Relaxed structures: Fm-3m TiN(100) on F-43m ScAuSn(100)

5 cells of TiN(100) on 2 of ScAuSn(100), with [031] along [001]; the film is strained by −3.6% and −3.6% in the plane and +1.4% along its normal. The learned potential PET-MAD placed the film on the substrate, for up to three pairs of terminations. DFT then relaxed up to 6 Å on each side of the interface, with the rest of the substrate held and the rest of the film rigid, and the same atoms of each slab alone.

The interface (14 Au, 30 N, 14 Sc, 14 Sn and 30 Ti atoms), relaxed in r2SCAN+rVV10:
102
Lattice="4.5607 4.5607 0 -4.5607 4.5607 0 0 0 48" pbc="T T F"
Au -0.004 2.28 6.698
Sn -2.1 6.84 7.724
Sn 2.099 6.841 7.728
Sc 0.002 8.961 7.948
Sc 0.003 4.72 7.953
Au -2.282 4.561 9.48
Au 2.282 4.559 9.482
Sc -2.28 2.28 11.065
Sn 0.001 4.565 11.097
Sc -2.279 6.84 11.066
Sn 0.001 9.117 11.096
Au 0 2.28 12.682
Au 0 6.841 12.682
Sc 0 0 14.295
Sn -2.28 2.28 14.295
Sn 2.28 2.28 14.295
Sc 0 4.561 14.295
Au -2.28 4.561 15.907
Au 2.28 4.561 15.907
Sn 0 0 17.52
Sc -2.28 2.28 17.52
Sc 2.28 2.28 17.52
Sn 0 4.561 17.52
Au 0 2.28 19.132
Au 0 6.841 19.132
Sc 0 0 20.744
Sn -2.28 2.28 20.744
Sn 2.28 2.28 20.744
Sc 0 4.561 20.744
Au -2.28 4.561 22.357
Au 2.28 4.561 22.357
Sn -0.003 4.562 23.961
Sc -2.276 6.84 23.968
Sc 2.276 6.839 23.97
Sn 0.003 9.114 23.962
Au 0.005 2.274 25.544
Au -0.006 6.84 25.575
Sn 2.284 2.373 27.239
Sc 0.191 4.515 27.163
Sc 4.363 4.596 27.184
Sn 2.277 6.723 27.216
Au -2.276 4.539 28.397
N -0.474 0.83 30.419
N 0.444 3.572 30.435
Ti 1.348 1.767 30.504
Ti -1.38 2.639 30.489
Ti 2.266 4.479 30.522
N 1.344 6.307 30.496
N -1.374 7.218 30.511
N -2.296 4.481 30.625
Ti -0.459 5.403 30.559
Ti 0.431 8.123 30.555
Ti -0.474 0.836 32.634
N 1.349 1.746 32.596
N -1.38 2.656 32.593
Ti 0.442 3.567 32.636
N 2.265 4.482 32.59
N -0.469 5.392 32.607
N 0.439 8.133 32.603
Ti -2.294 4.481 32.678
Ti 1.353 6.31 32.663
Ti -1.384 7.213 32.665
Ti 1.356 1.746 34.748
Ti -1.387 2.655 34.749
Ti 2.265 4.481 34.734
N -0.47 0.833 34.788
N 0.439 3.568 34.79
N -2.296 4.481 34.8
Ti -0.469 5.39 34.755
N 1.355 6.306 34.802
N -1.385 7.217 34.803
Ti 0.439 8.132 34.755
Ti -0.471 0.834 36.935
N 1.354 1.744 36.906
N -1.382 2.656 36.906
Ti 0.441 3.57 36.935
Ti -2.295 4.482 36.935
N 2.266 4.48 36.906
N -0.47 5.392 36.906
Ti 1.353 6.306 36.935
Ti -1.383 7.219 36.935
N 0.442 8.129 36.906
Ti 1.351 1.744 39.039
Ti -1.386 2.656 39.039
Ti 2.263 4.48 39.039
Ti -0.473 5.392 39.039
Ti 0.439 8.129 39.039
N -0.472 0.831 39.06
N 0.44 3.568 39.06
N -2.296 4.48 39.06
N 1.352 6.304 39.06
N -1.384 7.216 39.06
Ti -0.472 0.832 41.076
Ti 0.44 3.568 41.076
Ti -2.296 4.481 41.076
Ti 1.352 6.305 41.076
Ti -1.384 7.217 41.076
N 1.353 1.745 41.3
N -1.384 2.657 41.3
N 2.265 4.481 41.3
N -0.472 5.394 41.3
N 0.44 8.13 41.3

The strained slab of Fm-3m TiN(100) alone (30 N and 30 Ti atoms), relaxed in r2SCAN+rVV10:
60
Lattice="4.5607 4.5607 0 -4.5607 4.5607 0 0 0 24" pbc="T T F"
N -0.47 0.826 6.565
N 0.442 3.563 6.565
N -2.294 4.475 6.565
N 1.355 6.299 6.565
N -1.382 7.212 6.565
Ti 1.355 1.739 6.774
Ti -1.382 2.651 6.774
Ti 2.267 4.475 6.773
Ti -0.47 5.387 6.774
Ti 0.442 8.124 6.774
Ti -0.47 0.826 8.822
N 1.355 1.739 8.762
N -1.382 2.651 8.762
Ti 0.443 3.563 8.822
Ti -2.294 4.475 8.822
N 2.267 4.475 8.762
N -0.47 5.387 8.762
Ti 1.355 6.299 8.822
Ti -1.382 7.212 8.822
N 0.442 8.124 8.762
Ti 1.355 1.738 10.867
Ti -1.382 2.651 10.867
Ti 2.267 4.475 10.867
Ti -0.47 5.387 10.867
Ti 0.442 8.123 10.867
N -0.47 0.826 10.957
N 0.443 3.563 10.957
N -2.294 4.475 10.957
N 1.355 6.299 10.957
N -1.382 7.211 10.957
Ti -0.47 0.827 13.088
N 1.355 1.737 13.058
N -1.381 2.65 13.058
Ti 0.443 3.563 13.088
Ti -2.294 4.476 13.088
N 2.268 4.474 13.058
N -0.469 5.386 13.058
Ti 1.355 6.3 13.088
Ti -1.382 7.212 13.088
N 0.443 8.122 13.058
N -0.471 0.825 15.212
Ti 1.352 1.737 15.191
Ti -1.384 2.649 15.191
N 0.442 3.561 15.212
N -2.295 4.473 15.212
Ti 2.264 4.474 15.191
Ti -0.472 5.386 15.191
N 1.354 6.297 15.212
N -1.383 7.21 15.212
Ti 0.44 8.122 15.191
Ti -0.471 0.825 17.229
Ti 0.441 3.562 17.229
Ti -2.295 4.474 17.229
Ti 1.353 6.298 17.229
Ti -1.383 7.21 17.229
N 1.354 1.738 17.453
N -1.383 2.651 17.453
N 2.266 4.475 17.453
N -0.47 5.387 17.453
N 0.442 8.124 17.453
